Relaxed structures: P63/m Nb3Se4(10-10) on C2/m TiO(201)

3 cells of Nb3Se4(10-10) on 3 of TiO(201), with [1-21-3] along [1-3-2]; the film is strained by +1.8% and −1.7% in the plane and +0.1% along its normal. The learned potential PET-MAD placed the film on the substrate, for up to three pairs of terminations. DFT then relaxed up to 6 Å on each side of the interface, with the rest of the substrate held and the rest of the film rigid, and the same atoms of each slab alone.

The interface (36 Nb, 60 O, 48 Se and 60 Ti atoms), relaxed in r2SCAN+rVV10:
204
Lattice="-6.1924 -8.4666 0 6.1924 -8.4666 0 0 0 43.2" pbc="T T F"
O -4.139 -9.216 7.223
O -0.011 -9.216 7.223
O 4.118 -9.216 7.223
O -2.07 -11.163 7.619
O 2.059 -11.163 7.619
O -0.005 -2.696 7.619
Ti -4.135 -10.951 7.72
Ti -0.007 -10.951 7.72
Ti 4.121 -10.951 7.72
O -0.005 -13.077 7.872
O -2.069 -4.61 7.872
O 2.06 -4.61 7.872
Ti -2.071 -13.108 8.28
Ti 2.058 -13.108 8.28
Ti -0.007 -4.642 8.28
Ti -0.01 -14.877 8.733
Ti -2.074 -6.41 8.733
Ti 2.055 -6.41 8.733
Ti -4.132 -8.321 8.876
Ti -0.004 -8.322 8.876
Ti 4.124 -8.322 8.876
O -0.005 -16.884 9.09
O -2.069 -8.418 9.09
O 2.059 -8.418 9.09
Ti -2.067 -10.455 9.598
Ti 2.061 -10.455 9.598
O -4.132 -10.41 9.596
O -0.004 -10.41 9.596
O 4.124 -10.41 9.596
Ti -0.003 -1.989 9.598
O -2.07 -12.43 10.106
O 2.058 -12.43 10.106
O -0.006 -3.963 10.106
Ti -4.13 -5.95 10.566
Ti -0.002 -5.95 10.566
Ti 4.126 -5.95 10.566
O -0.002 -14.442 10.701
O -2.066 -5.975 10.701
O 2.062 -5.975 10.701
O -4.13 -7.963 11.061
O -0.001 -7.963 11.061
O 4.127 -7.963 11.061
Ti -0.001 -16.491 11.202
Ti -2.065 -8.025 11.202
Ti 2.063 -8.025 11.202
Ti -4.135 -9.933 11.635
Ti -0.007 -9.933 11.635
Ti 4.122 -9.933 11.635
Ti -2.065 -11.827 12.024
Ti 2.063 -11.827 12.024
Ti -0.001 -3.361 12.024
O -0.001 -11.915 12.178
O -2.066 -3.448 12.178
O 2.063 -3.448 12.178
O -2.064 -13.842 12.574
O 2.064 -13.842 12.574
O 0 -5.376 12.574
Ti 0 -13.919 12.706
Ti -2.064 -5.452 12.706
Ti 2.064 -5.452 12.706
O 0 -15.911 13.134
O -2.064 -7.444 13.134
O 2.064 -7.444 13.134
Ti 2.062 -9.426 13.544
Ti -0.002 -0.968 13.522
Ti -2.066 -9.426 13.553
O -4.129 -9.525 13.673
O -0.003 -9.512 13.661
O 4.125 -9.502 13.666
O -2.071 -11.443 14.084
O 2.061 -11.441 14.076
O 0.001 -2.974 14.086
Ti -0.005 -11.553 14.284
Ti -2.061 -3.071 14.285
Ti 2.061 -3.09 14.305
Ti -2.083 -13.437 14.681
Ti 2.06 -13.436 14.657
Ti 0.013 -4.96 14.664
Ti -0.005 -15.346 15.063
Ti -2.057 -6.863 15.052
Ti 2.042 -6.869 15.057
O 4.112 -6.957 15.181
O -4.118 -6.95 15.172
O -0.006 -6.946 15.153
O -2.068 -8.884 15.645
O 2.047 -8.906 15.584
O 0.007 -0.455 15.561
Ti -4.11 -8.912 15.731
Ti -0.032 -8.945 15.714
Ti 4.121 -8.949 15.74
O -4.115 -10.944 16.185
O -0.022 -10.948 16.176
O 4.124 -10.911 16.195
Ti 0.007 -13.007 16.533
Ti -2.063 -4.462 16.518
O -2.076 -13.025 16.703
O 2.055 -12.999 16.69
Ti 2.042 -4.469 16.719
O -0.01 -4.512 16.753
O 2.089 -6.48 17.196
O -2.096 -6.449 17.16
O -0.016 -15.003 17.256
Ti 4.131 -6.778 17.287
Ti -4.151 -6.641 17.291
Ti -0.018 -6.563 17.282
Ti 0.056 -0.078 17.511
Ti 1.979 -8.456 17.569
Ti -2.006 -8.401 17.723
Ti -4.105 -10.392 18.033
Ti -0.017 -10.378 18.102
O 2.036 -10.364 18.145
O -2.069 -10.354 18.178
Ti 4.153 -10.272 18.166
O -0.033 -12.45 18.437
O -2.103 -3.853 18.407
O 0.058 -1.845 18.396
Ti -2.027 -12.255 18.498
Ti 1.955 -12.295 18.598
Ti 0.112 -3.875 18.721
O 2.169 -3.865 18.73
Nb 0.039 -6.901 20.091
Nb 2.081 -9.652 20.201
Se 2.052 -14.063 20.386
Nb -2.056 -3.969 20.427
Se -2.095 -8.283 20.466
Se -0.143 -11.049 20.744
Se 0.191 -4.661 21.419
Se 2.109 -7.444 21.508
Se 4.174 -10.217 21.602
Nb 1.986 -11.773 22.027
Nb -0.049 -8.896 22.048
Nb -2.028 -6.213 21.968
Se 0.104 -13.079 23.507
Se -1.972 -10.219 23.508
Se -4.003 -7.416 23.49
Se -2.54 -4.336 23.934
Se 1.581 -9.965 23.961
Se 4.772 -7.715 24.012
Se -0.478 -7.108 23.976
Se 2.716 -4.892 24.011
Se 0.635 -2.064 23.999
Nb 4.283 -10.21 24.388
Nb 2.233 -7.392 24.372
Nb 0.187 -4.556 24.388
Nb 0.656 -14.845 25.296
Nb -1.429 -11.995 25.3
Nb -3.496 -9.178 25.309
Nb 1.484 -12.147 25.533
Nb -0.58 -9.325 25.533
Nb -2.644 -6.503 25.533
Nb 4.032 -8.284 26.457
Nb 1.967 -5.462 26.457
Nb -0.097 -2.64 26.457
Se 3.547 -10.782 26.805
Se 1.483 -7.96 26.805
Se -0.581 -5.138 26.805
Se -1.511 -14.182 26.862
Se -3.575 -11.36 26.862
Se -5.639 -8.538 26.862
Se 2.006 -13.925 27.336
Se -0.058 -11.103 27.336
Se -2.122 -8.281 27.336
Nb 0.065 -15.229 28.841
Nb -1.999 -12.407 28.841
Nb -4.064 -9.585 28.841
Se 4.154 -8.222 29.258
Se 2.09 -5.4 29.258
Se 0.026 -2.578 29.258
Se 0.05 -13.09 30.287
Se -2.014 -10.267 30.287
Se -4.079 -7.445 30.287
Nb 4.139 -6.08 30.702
Nb 2.075 -3.258 30.702
Nb 0.011 -0.436 30.702
Se 4.322 -10.166 32.315
Se 2.258 -7.343 32.315
Se 0.194 -4.521 32.315
Se 0.749 -10.452 32.582
Se -1.315 -7.63 32.582
Se -3.379 -4.807 32.582
Se -0.411 -15.539 32.672
Se -2.475 -12.717 32.672
Se -4.54 -9.895 32.672
Nb 0.245 -12.974 32.996
Nb -1.819 -10.152 32.996
Nb -3.884 -7.329 32.996
Nb 2.776 -9.121 34.119
Nb 0.712 -6.299 34.119
Nb -1.352 -3.477 34.119
Nb 3.669 -6.397 34.267
Nb 1.605 -3.575 34.267
Nb -0.459 -0.753 34.267
Nb 2.148 -13.775 34.967
Nb 0.084 -10.953 34.967
Nb -1.98 -8.131 34.967
Se -0.366 -13.432 35.526
Se -2.43 -10.61 35.526
Se -4.494 -7.788 35.526
Se 2.655 -11.299 35.728
Se 0.59 -8.477 35.728
Se -1.474 -5.655 35.728
Se 4.202 -8.17 36.046
Se 2.138 -5.348 36.046
Se 0.074 -2.526 36.046

The strained slab of P63/m Nb3Se4(10-10) alone (36 Nb and 48 Se atoms), relaxed in r2SCAN+rVV10:
84
Lattice="-6.1924 -8.4666 0 6.1924 -8.4666 0 0 0 28.8" pbc="T T F"
Nb 1.992 -9.62 6.482
Nb -0.072 -6.799 6.481
Nb -2.136 -3.976 6.481
Se 2.044 -13.888 6.627
Se -0.02 -11.066 6.628
Se -2.085 -8.244 6.627
Se 4.146 -10.222 7.763
Se 2.082 -7.4 7.763
Se 0.017 -4.577 7.763
Nb 2.003 -11.754 8.147
Nb -0.062 -8.931 8.147
Nb -2.126 -6.11 8.147
Se 0.077 -13.045 9.716
Se -1.987 -10.223 9.715
Se -4.051 -7.401 9.716
Se 1.541 -9.95 10.185
Se 4.723 -7.703 10.234
Se -0.523 -7.128 10.185
Se 2.659 -4.881 10.234
Se -2.587 -4.306 10.185
Se 0.595 -2.059 10.234
Nb 4.247 -10.2 10.609
Nb 2.183 -7.378 10.609
Nb 0.119 -4.556 10.609
Nb 0.602 -14.819 11.515
Nb -1.462 -11.996 11.515
Nb -3.526 -9.174 11.515
Nb 1.441 -12.134 11.762
Nb -0.623 -9.312 11.762
Nb -2.687 -6.49 11.762
Nb 3.989 -8.272 12.686
Nb 1.924 -5.449 12.686
Nb -0.14 -2.627 12.686
Se 3.504 -10.769 13.034
Se 1.44 -7.947 13.034
Se -0.624 -5.125 13.034
Se -1.554 -14.17 13.091
Se -3.618 -11.347 13.091
Se -5.682 -8.525 13.091
Se 1.963 -13.913 13.565
Se -0.101 -11.09 13.565
Se -2.165 -8.268 13.565
Nb 0.022 -15.216 15.07
Nb -2.042 -12.394 15.07
Nb -4.107 -9.572 15.07
Se 4.111 -8.209 15.487
Se 2.047 -5.387 15.487
Se -0.017 -2.565 15.487
Se 0.007 -13.077 16.517
Se -2.057 -10.254 16.517
Se -4.121 -7.432 16.517
Nb 4.096 -6.067 16.931
Nb 2.032 -3.245 16.931
Nb -0.032 -0.423 16.931
Se 4.279 -10.153 18.544
Se 2.215 -7.33 18.544
Se 0.151 -4.508 18.544
Se 0.706 -10.439 18.811
Se -1.358 -7.617 18.811
Se -3.422 -4.794 18.811
Se -0.454 -15.527 18.901
Se -2.518 -12.704 18.901
Se -4.582 -9.882 18.901
Nb 0.202 -12.961 19.225
Nb -1.862 -10.139 19.225
Nb -3.927 -7.317 19.225
Nb 2.733 -9.108 20.348
Nb 0.669 -6.286 20.348
Nb -1.395 -3.464 20.348
Nb 3.626 -6.384 20.496
Nb 1.562 -3.562 20.496
Nb -0.502 -0.74 20.496
Nb 2.105 -13.763 21.196
Nb 0.041 -10.94 21.196
Nb -2.023 -8.118 21.196
Se -0.409 -13.419 21.755
Se -2.473 -10.597 21.755
Se -4.537 -7.775 21.755
Se 2.612 -11.286 21.957
Se 0.547 -8.464 21.957
Se -1.517 -5.642 21.957
Se 4.159 -8.157 22.275
Se 2.095 -5.335 22.275
Se 0.031 -2.513 22.275

The interface (36 Nb, 60 O, 48 Se and 60 Ti atoms), relaxed in r2SCAN+rVV10:
204
Lattice="-6.1924 -8.4666 0 6.1924 -8.4666 0 0 0 43.2" pbc="T T F"
O -0.001 -15.452 7.276
O -2.065 -6.985 7.276
O 2.063 -6.985 7.276
Ti -4.142 -7.312 7.369
Ti -0.013 -7.312 7.369
Ti 4.115 -7.312 7.369
O -4.135 -9.093 7.829
O -0.006 -9.093 7.829
O 4.122 -9.093 7.829
O -2.068 -11.03 8.325
O 2.06 -11.03 8.325
O -0.004 -2.563 8.325
Ti -4.135 -10.922 8.456
Ti -0.007 -10.922 8.456
Ti 4.121 -10.922 8.456
O -0.002 -12.903 8.668
O -2.066 -4.437 8.668
O 2.063 -4.437 8.668
Ti -2.066 -12.961 8.949
Ti 2.062 -12.961 8.949
Ti -0.002 -4.495 8.949
Ti -0.004 -14.896 9.15
Ti -2.069 -6.429 9.15
Ti 2.06 -6.429 9.15
Ti -4.133 -8.346 9.734
Ti -0.005 -8.346 9.734
Ti 4.123 -8.346 9.734
O -0.005 -16.862 9.873
O -2.069 -8.396 9.873
O 2.059 -8.396 9.873
O -4.13 -10.393 10.334
Ti -2.066 -10.424 10.344
O -0.002 -10.393 10.334
Ti 2.062 -10.424 10.344
O 4.126 -10.393 10.334
Ti -0.002 -1.958 10.344
O -2.068 -12.423 10.805
O 2.061 -12.423 10.805
O -0.004 -3.956 10.805
Ti -4.13 -5.93 11.285
Ti -0.001 -5.93 11.285
Ti 4.127 -5.93 11.285
O -0.003 -14.446 11.361
O -2.067 -5.979 11.361
O 2.061 -5.979 11.361
O -4.129 -7.917 11.82
O 0 -7.917 11.82
O 4.128 -7.917 11.82
Ti 0.001 -16.473 11.94
Ti -2.063 -8.006 11.94
Ti 2.065 -8.006 11.94
Ti -4.135 -9.914 12.359
Ti -0.007 -9.914 12.359
Ti 4.122 -9.914 12.359
Ti -2.064 -11.796 12.696
Ti 2.064 -11.796 12.696
Ti 0 -3.33 12.696
O 0 -11.909 12.923
O -2.064 -3.442 12.923
O 2.064 -3.442 12.923
O -2.064 -13.842 13.299
O 2.064 -13.842 13.299
O 0 -5.376 13.299
Ti 0 -13.919 13.431
Ti -2.064 -5.452 13.431
Ti 2.064 -5.452 13.431
O -0.01 -15.878 13.883
O -2.043 -7.44 13.858
O 2.052 -7.434 13.876
Ti -2.037 -9.422 14.334
Ti 2.046 -9.412 14.343
Ti -0.012 -0.921 14.266
O -4.125 -9.471 14.379
O 4.12 -9.493 14.392
O 0.006 -9.501 14.472
O -0.013 -2.974 14.74
O -2.061 -11.426 14.789
O 2.066 -11.436 14.785
Ti -2.065 -3.078 14.992
Ti 2.046 -3.037 14.981
Ti 0.007 -11.538 15.055
Ti -2.055 -13.406 15.315
Ti -0.015 -4.987 15.333
Ti 2.063 -13.416 15.351
Ti -2.05 -6.864 15.751
Ti 2.062 -6.878 15.774
Ti 0.004 -15.282 15.857
O -4.097 -6.962 15.895
O 4.098 -6.899 15.91
O 0.007 -6.981 16.062
O -0.005 -0.422 16.294
Ti -4.154 -9.011 16.421
O -2.055 -8.887 16.431
Ti 4.144 -8.888 16.446
O 2.095 -8.874 16.481
Ti 0.041 -8.979 16.726
O 4.201 -10.979 16.84
O 1.826 -2.518 16.863
O 0.146 -10.983 16.985
Ti 2.076 -4.472 17.241
O -2.069 -12.973 17.269
O -0.014 -4.609 17.314
Ti -2.067 -4.536 17.31
Ti 0.004 -12.975 17.447
O 2.101 -13.026 17.448
O -2.094 -6.525 17.777
Ti -4.181 -6.548 17.89
O 2.06 -6.385 17.852
Ti 4.212 -6.363 17.998
Ti -0.065 -6.517 18.12
O 0.011 -14.868 18.162
Ti 6.148 -8.411 18.252
O -2.639 -10.478 18.533
Ti -2.254 -8.614 18.564
Ti 2.341 -8.37 18.57
Ti 4.37 -10.706 18.684
Ti 0.8 -10.787 18.836
Ti 1.697 -2.484 18.914
O -0.064 -1.661 19.009
O 2.636 -10.315 19.109
Nb -1.75 -11.338 20.038
Nb 2.236 -5.76 20
Nb 0.112 -8.485 20.097
Se 0.155 -4.18 20.399
Se -1.962 -6.946 20.646
Se -4.189 -9.428 20.882
Se -1.873 -13.544 21.374
Se 2.28 -7.905 21.394
Se 0.289 -10.682 21.46
Nb 0.236 -6.268 21.938
Nb 2.275 -3.446 21.854
Nb -1.9 -9.213 21.959
Se -1.714 -5.002 23.441
Se 0.331 -2.21 23.439
Se -3.796 -7.808 23.49
Se 1.823 -5.282 23.842
Se 0.85 -13.184 23.935
Se -2.328 -10.972 23.892
Se 2.932 -10.364 23.945
Se -0.259 -8.119 23.871
Se 4.99 -7.559 23.937
Nb -1.687 -13.537 24.31
Nb 0.398 -10.679 24.32
Nb 2.45 -7.868 24.308
Nb -5.331 -8.908 25.244
Nb -3.241 -6.05 25.25
Nb -1.189 -3.249 25.247
Nb -2.415 -8.755 25.47
Nb -0.351 -5.933 25.47
Nb 1.713 -3.111 25.47
Nb 0.133 -12.618 26.394
Nb 2.197 -9.796 26.394
Nb 4.261 -6.974 26.394
Se -2.416 -12.943 26.742
Se -0.352 -10.12 26.742
Se 1.712 -7.298 26.742
Se 0.782 -15.187 26.799
Se 2.847 -12.364 26.799
Se 4.911 -9.542 26.799
Se -3.957 -9.799 27.272
Se -1.893 -6.977 27.272
Se 0.171 -4.155 27.272
Nb -5.898 -8.496 28.778
Nb -3.834 -5.673 28.778
Nb -1.77 -2.851 28.778
Se 0.255 -12.681 29.195
Se 2.319 -9.858 29.195
Se 4.383 -7.036 29.195
Se -3.849 -7.813 30.224
Se -1.785 -4.991 30.224
Se 0.279 -2.168 30.224
Nb 0.24 -14.822 30.638
Nb 2.304 -12 30.638
Nb 4.369 -9.178 30.638
Se -1.641 -13.559 32.252
Se 0.423 -10.737 32.252
Se 2.487 -7.915 32.252
Se -3.15 -10.451 32.519
Se -1.085 -7.629 32.519
Se 0.979 -4.806 32.519
Se -0.182 -16.652 32.609
Se 1.882 -13.83 32.609
Se 3.946 -11.008 32.609
Nb -3.654 -7.929 32.933
Nb -1.59 -5.106 32.933
Nb 0.474 -2.284 32.933
Nb -1.122 -11.781 34.056
Nb 0.942 -8.959 34.056
Nb 3.006 -6.137 34.056
Nb -0.23 -14.505 34.204
Nb 1.835 -11.683 34.204
Nb 3.899 -8.861 34.204
Nb -3.815 -9.949 34.904
Nb -1.751 -7.127 34.904
Nb 0.314 -4.305 34.904
Se -4.265 -7.47 35.463
Se -2.201 -4.648 35.463
Se -0.137 -1.826 35.463
Se -1.244 -9.604 35.665
Se 0.82 -6.781 35.665
Se 2.884 -3.959 35.665
Se 0.303 -12.732 35.983
Se 2.367 -9.91 35.983
Se 4.431 -7.088 35.983

The interface (36 Nb, 60 O, 48 Se and 60 Ti atoms), relaxed in r2SCAN+rVV10:
204
Lattice="-6.1924 -8.4666 0 6.1924 -8.4666 0 0 0 43.2" pbc="T T F"
O -2.068 -9.801 7.12
O 2.06 -9.801 7.12
O -0.004 -1.334 7.12
Ti -4.135 -9.685 7.57
Ti -0.007 -9.685 7.57
Ti 4.122 -9.685 7.57
Ti -2.073 -11.447 8.081
Ti 2.055 -11.447 8.081
Ti -0.009 -2.981 8.081
O -2.068 -13.472 8.223
O 2.06 -13.472 8.223
O -0.004 -5.005 8.223
Ti -0.006 -13.339 8.507
Ti -2.07 -4.872 8.507
Ti 2.058 -4.872 8.507
O -0.005 -15.36 8.84
O -2.07 -6.893 8.84
O 2.059 -6.893 8.84
Ti -4.132 -6.925 8.964
Ti -0.003 -6.925 8.964
Ti 4.125 -6.925 8.964
O -4.136 -8.937 9.357
O -0.007 -8.937 9.357
O 4.121 -8.937 9.357
Ti -4.131 -10.931 9.883
Ti -0.002 -10.931 9.883
Ti 4.126 -10.931 9.883
O -2.067 -10.944 10.016
O 2.061 -10.944 10.016
O -0.003 -2.477 10.016
Ti -2.065 -13.011 10.446
Ti 2.064 -13.011 10.446
Ti 0 -4.545 10.446
O 0 -12.929 10.503
O -2.064 -4.462 10.503
O 2.064 -4.462 10.503
Ti -0.005 -14.946 10.904
Ti -2.07 -6.479 10.904
Ti 2.059 -6.479 10.904
Ti -4.13 -8.348 11.305
Ti -0.002 -8.348 11.305
Ti 4.126 -8.348 11.305
O -0.002 -16.902 11.483
O -2.066 -8.435 11.483
O 2.062 -8.435 11.483
O -4.129 -10.363 11.914
O -0.001 -10.363 11.914
O 4.128 -10.363 11.914
Ti -2.064 -10.443 12.006
Ti 2.064 -10.443 12.006
Ti 0 -1.976 12.006
O -2.068 -12.43 12.425
O 2.06 -12.43 12.425
O -0.004 -3.963 12.425
Ti -4.128 -5.933 12.858
Ti 0 -5.933 12.858
Ti 4.128 -5.933 12.858
O 0 -14.476 12.989
O -2.064 -6.009 12.989
O 2.064 -6.009 12.989
O -4.128 -7.943 13.365
O 0 -7.943 13.365
O 4.128 -7.943 13.365
Ti -0.003 -16.537 13.578
Ti -2.07 -8.034 13.612
Ti 2.069 -8.046 13.612
Ti -4.138 -9.941 13.982
Ti 0.003 -9.918 13.981
Ti 4.121 -9.938 13.991
Ti -2.07 -11.819 14.301
Ti 2.073 -11.828 14.306
Ti -0.016 -3.372 14.324
O -0.002 -11.903 14.496
O -2.076 -3.457 14.598
O 2.063 -3.458 14.569
O 2.035 -13.878 14.881
O -2.032 -13.848 14.925
O 0.013 -5.418 14.87
Ti -0.012 -13.901 14.995
Ti -2.099 -5.493 15.03
Ti 2.123 -5.467 15.023
O -0.034 -15.959 15.438
O -2.098 -7.415 15.541
O 2.128 -7.428 15.52
O -4.131 -9.562 16.008
Ti -2.046 -9.366 15.967
O -0.001 -9.382 15.984
Ti 2.048 -9.348 16.04
Ti -0.022 -1.003 16.004
O 4.103 -9.616 16.064
O 2.04 -11.452 16.379
O -2.062 -11.438 16.392
O 0.004 -3.014 16.426
Ti -0.005 -11.448 16.578
Ti 2.075 -3.199 16.717
Ti -0.005 -5.024 16.831
Ti -2.103 -3.276 16.763
Ti 1.897 -13.515 16.922
Ti -1.931 -13.44 17.034
Ti 0.005 -15.542 17.281
Ti 2.064 -6.572 17.432
O -4.156 -7.035 17.494
O -0.008 -6.909 17.496
Ti -2.075 -6.646 17.499
O 4.183 -6.906 17.619
Ti -4.158 -8.985 17.875
O -2.073 -8.7 17.919
Ti -0.022 -8.842 17.975
Ti 4.147 -8.848 17.963
O 2.047 -8.568 18.062
O -0.001 -0.505 18.06
O -1.224 -4.724 18.326
O 0.053 -10.688 18.406
O -3.959 -10.852 18.546
O 3.787 -10.832 18.504
O 1.54 -13.389 18.859
O -1.805 -12.92 19.028
Ti -0.007 -12.407 19.06
Ti -2.906 -4.219 19.209
Ti 2.573 -4.103 19.25
Nb 2.101 -7.519 20.203
Nb -0.198 -4.703 20.174
Nb 3.986 -10.21 20.452
Se -0.083 -8.836 20.67
Se -2.268 -6.257 20.693
Se 1.81 -11.613 21.028
Se 2.067 -5.245 21.517
Se -0.01 -2.484 21.529
Se 4.179 -7.954 21.664
Nb -0.046 -6.706 22.05
Nb -2.14 -4.01 22.111
Nb 1.985 -9.37 22.184
Se -1.976 -7.974 23.641
Se 2.122 -13.655 23.662
Se 0.045 -10.764 23.661
Se -1.467 -13.912 24.143
Se -3.531 -11.083 24.132
Se 3.621 -10.543 24.067
Se -5.603 -8.293 24.129
Se 1.544 -7.636 24.114
Se -0.52 -4.885 24.073
Nb 4.244 -7.944 24.513
Nb 2.193 -5.101 24.527
Nb 0.126 -2.325 24.52
Nb 0.598 -12.55 25.439
Nb -3.51 -6.944 25.447
Nb -1.471 -9.726 25.457
Nb 1.446 -9.88 25.672
Nb -0.618 -7.058 25.672
Nb -2.682 -4.236 25.672
Nb 3.993 -6.018 26.597
Nb 1.929 -3.195 26.597
Nb -0.135 -0.373 26.597
Se 3.509 -8.515 26.945
Se 1.445 -5.693 26.945
Se -0.619 -2.871 26.945
Se 0.515 -14.738 27.001
Se -1.549 -11.916 27.001
Se -3.613 -9.093 27.001
Se 1.968 -11.659 27.475
Se -0.096 -8.836 27.475
Se -2.16 -6.014 27.475
Nb 0.026 -12.962 28.98
Nb -2.038 -10.14 28.98
Nb -4.102 -7.318 28.98
Se 4.116 -5.955 29.398
Se 2.052 -3.133 29.398
Se -0.012 -0.311 29.398
Se 2.076 -13.645 30.427
Se 0.012 -10.823 30.427
Se -2.053 -8.001 30.427
Nb -0.027 -15.102 30.841
Nb -2.091 -12.28 30.841
Nb -4.155 -9.458 30.841
Se 4.284 -7.899 32.455
Se 2.22 -5.077 32.455
Se 0.156 -2.254 32.455
Se 2.775 -11.007 32.722
Se 0.711 -8.185 32.722
Se -1.353 -5.363 32.722
Se -0.449 -13.273 32.812
Se -2.513 -10.45 32.812
Se -4.578 -7.628 32.812
Nb 2.271 -13.529 33.136
Nb 0.207 -10.707 33.136
Nb -1.858 -7.885 33.136
Nb 4.802 -9.677 34.259
Nb 2.738 -6.854 34.259
Nb 0.674 -4.032 34.259
Nb -0.497 -15.419 34.407
Nb -2.561 -12.597 34.407
Nb -4.625 -9.775 34.407
Nb 2.11 -11.509 35.106
Nb 0.046 -8.686 35.106
Nb -2.018 -5.864 35.106
Se 1.66 -13.988 35.666
Se -0.404 -11.165 35.666
Se -2.468 -8.343 35.666
Se 2.616 -9.032 35.868
Se 0.552 -6.21 35.868
Se -1.512 -3.388 35.868
Se 4.164 -5.903 36.186
Se 2.1 -3.081 36.186
Se 0.035 -0.259 36.186
